Relaxed structures: Fm-3m KCl(100) on P-6m2 GaSe(0001)

3 cells of KCl(100) on 5 of GaSe(0001), with [001] along [1-100]; the film is strained by +4.4% and +0.4% in the plane and −0.4% along its normal. The learned potential PET-MAD placed the film on the substrate, for up to three pairs of terminations. DFT then relaxed up to 6 Å on each side of the interface, with the rest of the substrate held and the rest of the film rigid, and the same atoms of each slab alone.

The interface (18 Cl, 40 Ga, 18 K and 40 Se atoms), relaxed in r2SCAN+rVV10:
116
Lattice="0 6.5122 0 -9.3995 -3.2561 0 0 0 61.44" pbc="T T F"
Se -7.521 0.003 6.911
Se -3.761 0.003 6.911
Se -0.001 0.003 6.911
Se -5.641 3.259 6.911
Se -1.881 3.259 6.911
Ga -5.642 -1.083 8.073
Ga -7.522 2.173 8.073
Ga -3.762 2.173 8.073
Ga -0.002 2.173 8.073
Ga -1.882 5.429 8.073
Ga -9.398 -1.086 10.513
Ga -5.639 -1.086 10.513
Ga -7.519 2.171 10.513
Ga -3.759 2.171 10.513
Ga -1.879 5.427 10.513
Se -7.52 0 11.675
Se -3.76 0 11.675
Se 0 0 11.675
Se -5.64 3.256 11.675
Se -1.88 3.256 11.675
Se -7.52 -2.171 14.941
Se -5.64 1.085 14.941
Se -1.88 1.085 14.941
Se -3.76 4.341 14.941
Se 0 4.341 14.941
Ga -7.52 0 16.099
Ga -3.76 0 16.099
Ga 0 0 16.099
Ga -5.64 3.256 16.099
Ga -1.88 3.256 16.099
Ga -7.52 0 18.532
Ga -3.76 0 18.532
Ga 0 0 18.532
Ga -5.64 3.256 18.532
Ga -1.88 3.256 18.532
Se -7.52 -2.171 19.69
Se -5.64 1.085 19.69
Se -1.88 1.085 19.69
Se -3.76 4.341 19.69
Se 0 4.341 19.69
Se -7.52 0 22.956
Se -3.76 0 22.956
Se 0 0 22.956
Se -5.64 3.256 22.956
Se -1.88 3.256 22.956
Ga -5.64 -1.085 24.114
Ga -7.52 2.171 24.114
Ga -3.76 2.171 24.114
Ga 0 2.171 24.114
Ga -1.88 5.427 24.114
Ga -5.64 -1.085 26.545
Ga -7.52 2.171 26.545
Ga -3.76 2.171 26.545
Ga 0 2.171 26.545
Ga -1.88 5.427 26.545
Se -7.52 0 27.703
Se -3.76 0 27.703
Se 0 0 27.703
Se -5.64 3.256 27.703
Se -1.88 3.256 27.703
Se -7.52 -2.171 30.969
Se -5.64 1.085 30.969
Se -1.88 1.085 30.969
Se -3.76 4.341 30.969
Se 0 4.341 30.969
Ga -7.518 -0.003 32.132
Ga -3.76 0.005 32.12
Ga -5.639 3.257 32.125
Ga -1.881 3.256 32.126
Ga -0.002 6.509 32.132
Ga -3.759 0.007 34.548
Ga -7.512 -0.008 34.568
Ga -5.64 3.251 34.556
Ga -1.88 3.25 34.558
Ga -0.005 6.505 34.569
Se -7.522 -2.187 35.718
Se -9.395 1.068 35.717
Se -5.636 1.088 35.722
Se -1.882 1.086 35.724
Se -3.76 4.355 35.704
K -3.693 -0.552 39.004
Cl -6.827 -0.533 38.992
K -6.826 2.71 39.008
Cl -3.694 2.67 38.985
K -0.561 2.709 39.008
Cl -0.56 5.987 38.992
K -6.822 -0.554 42.088
Cl -3.689 -0.562 42.081
Cl -6.822 2.705 42.082
K -3.689 2.697 42.085
Cl -0.556 2.706 42.083
K -0.556 5.966 42.088
Cl -6.825 -0.561 45.189
K -3.692 -0.561 45.189
K -6.825 2.695 45.189
Cl -3.692 2.695 45.189
K -0.559 2.695 45.189
Cl -0.559 5.951 45.189
K -6.825 -0.561 48.298
Cl -3.692 -0.561 48.298
Cl -6.825 2.695 48.298
K -3.692 2.695 48.298
Cl -0.559 2.695 48.298
K -0.559 5.951 48.298
Cl -6.83 -0.563 51.409
K -3.681 -0.552 51.411
K -6.814 2.704 51.411
Cl -3.696 2.693 51.409
K -0.547 2.704 51.411
Cl -0.563 5.949 51.409
K -6.823 -0.56 54.496
Cl -3.691 -0.563 54.517
Cl -6.824 2.693 54.517
K -3.69 2.696 54.496
Cl -0.558 2.693 54.517
K -0.557 5.952 54.496

The strained slab of Fm-3m KCl(100) alone (18 Cl and 18 K atoms), relaxed in r2SCAN+rVV10:
36
Lattice="0 6.5122 0 -9.3995 -3.2561 0 0 0 28.8" pbc="T T F"
Cl -6.819 -0.557 6.63
Cl -3.684 2.697 6.628
Cl -0.555 5.959 6.635
K -3.685 -0.56 6.661
K -6.822 2.693 6.652
K -0.552 2.701 6.663
K -6.822 -0.551 9.732
Cl -3.689 -0.549 9.734
Cl -6.827 2.702 9.731
K -3.695 2.708 9.725
Cl -0.556 2.704 9.738
K -0.551 5.961 9.731
Cl -6.827 -0.566 12.845
K -3.694 -0.566 12.845
K -6.827 2.69 12.845
Cl -3.694 2.69 12.845
K -0.561 2.69 12.845
Cl -0.561 5.946 12.845
K -6.827 -0.566 15.953
Cl -3.694 -0.566 15.953
Cl -6.827 2.69 15.953
K -3.694 2.69 15.953
Cl -0.561 2.69 15.953
K -0.561 5.946 15.953
Cl -6.831 -0.569 19.064
K -3.682 -0.557 19.067
K -6.815 2.699 19.067
Cl -3.698 2.687 19.064
K -0.549 2.699 19.067
Cl -0.565 5.943 19.064
K -6.825 -0.566 22.151
Cl -3.693 -0.569 22.172
Cl -6.826 2.688 22.172
K -3.692 2.691 22.151
Cl -0.559 2.688 22.172
K -0.559 5.947 22.151

The interface (18 Cl, 40 Ga, 18 K and 40 Se atoms), relaxed in r2SCAN+rVV10:
116
Lattice="0 6.5122 0 -9.3995 -3.2561 0 0 0 61.44" pbc="T T F"
Se -7.521 -2.167 6.91
Se -5.641 1.089 6.91
Se -1.881 1.089 6.91
Se -3.761 4.345 6.91
Se -0.001 4.345 6.91
Ga -7.522 0.003 8.072
Ga -3.762 0.003 8.072
Ga -0.002 0.003 8.072
Ga -5.642 3.259 8.072
Ga -1.882 3.259 8.072
Ga -9.399 -3.256 10.513
Ga -7.519 0 10.513
Ga -3.759 0 10.513
Ga -5.639 3.256 10.513
Ga -1.879 3.256 10.513
Se -7.52 -2.171 11.673
Se -5.64 1.085 11.673
Se -1.88 1.085 11.673
Se -3.76 4.341 11.673
Se 0 4.341 11.673
Se -7.52 0 14.94
Se -3.76 0 14.94
Se 0 0 14.94
Se -5.64 3.256 14.94
Se -1.88 3.256 14.94
Ga -5.64 -1.085 16.098
Ga -7.52 2.171 16.098
Ga -3.76 2.171 16.098
Ga 0 2.171 16.098
Ga -1.88 5.427 16.098
Ga -5.64 -1.085 18.529
Ga -7.52 2.171 18.529
Ga -3.76 2.171 18.529
Ga 0 2.171 18.529
Ga -1.88 5.427 18.529
Se -7.52 0 19.686
Se -3.76 0 19.686
Se 0 0 19.686
Se -5.64 3.256 19.686
Se -1.88 3.256 19.686
Se -7.52 -2.171 22.953
Se -5.64 1.085 22.953
Se -1.88 1.085 22.953
Se -3.76 4.341 22.953
Se 0 4.341 22.953
Ga -7.52 0 24.111
Ga -3.76 0 24.111
Ga 0 0 24.111
Ga -5.64 3.256 24.111
Ga -1.88 3.256 24.111
Ga -7.52 0 26.543
Ga -3.76 0 26.543
Ga 0 0 26.543
Ga -5.64 3.256 26.543
Ga -1.88 3.256 26.543
Se -7.52 -2.171 27.701
Se -5.64 1.085 27.701
Se -1.88 1.085 27.701
Se -3.76 4.341 27.701
Se 0 4.341 27.701
Se -7.52 0 30.968
Se -3.76 0 30.968
Se 0 0 30.968
Se -5.64 3.256 30.968
Se -1.88 3.256 30.968
Ga -5.641 -1.086 32.125
Ga -7.519 2.176 32.118
Ga -3.761 2.168 32.132
Ga 0 2.173 32.121
Ga -1.878 5.424 32.13
Ga -7.517 2.181 34.545
Ga -5.642 -1.089 34.558
Ga -3.763 2.168 34.57
Ga 0 2.174 34.552
Ga -1.872 5.423 34.567
Se -9.393 -3.245 35.716
Se -7.52 0.018 35.704
Se -3.757 -0.014 35.713
Se -1.881 3.247 35.721
Se -5.641 3.257 35.724
Cl -7.239 -1.609 38.989
K -7.24 1.684 39.001
Cl -4.106 1.709 38.989
K -0.973 1.682 39.01
K -4.107 4.944 39.01
Cl -0.976 4.937 38.992
K -7.238 -1.577 42.087
Cl -7.239 1.677 42.08
K -4.106 1.684 42.087
Cl -0.973 1.683 42.084
Cl -4.106 4.945 42.084
K -0.972 4.937 42.089
Cl -7.239 -1.569 45.19
K -7.239 1.687 45.19
Cl -4.106 1.687 45.19
K -0.973 1.687 45.19
K -4.106 4.943 45.19
Cl -0.973 4.943 45.19
K -7.239 -1.569 48.298
Cl -7.239 1.687 48.298
K -4.106 1.687 48.298
Cl -0.973 1.687 48.298
Cl -4.106 4.943 48.298
K -0.973 4.943 48.298
Cl -7.244 -1.572 51.409
K -7.228 1.696 51.412
Cl -4.11 1.685 51.409
K -0.961 1.696 51.412
Cl -0.977 4.941 51.409
K -4.095 4.952 51.412
K -7.237 -1.568 54.496
Cl -7.238 1.685 54.517
K -4.104 1.688 54.496
Cl -0.972 1.685 54.517
Cl -4.105 4.941 54.517
K -0.971 4.944 54.496
